Relaxed structures from a DFT study of gaseous RhF5; name: rhodium pentafluoride

They can include metastable forms and fragments. An ion may have rearranged or come apart. Learned potentials proposed many of the starting structures.

The cation of RhF5 (5 F and 1 Rh atoms, charge +1, quartet), relaxed in ωB97X-D3(BJ):
6
pbc="F F F"
Rh -0.021 -0.037 -0.115
F 0.245 1.52 -0.946
F 1.65 -0.504 -0.537
F -1.778 0.271 -0.171
F -0.369 -1.753 0.237
F 0.273 0.503 1.531

The anion of RhF5 (5 F and 1 Rh atoms, charge -1, doublet), relaxed in ωB97X-D3(BJ):
6
pbc="F F F"
Rh -0.026 -0.075 -0.228
F 0.314 1.638 -0.936
F 1.8 -0.506 -0.406
F -1.873 0.292 -0.246
F -0.389 -1.85 0.288
F 0.174 0.502 1.527
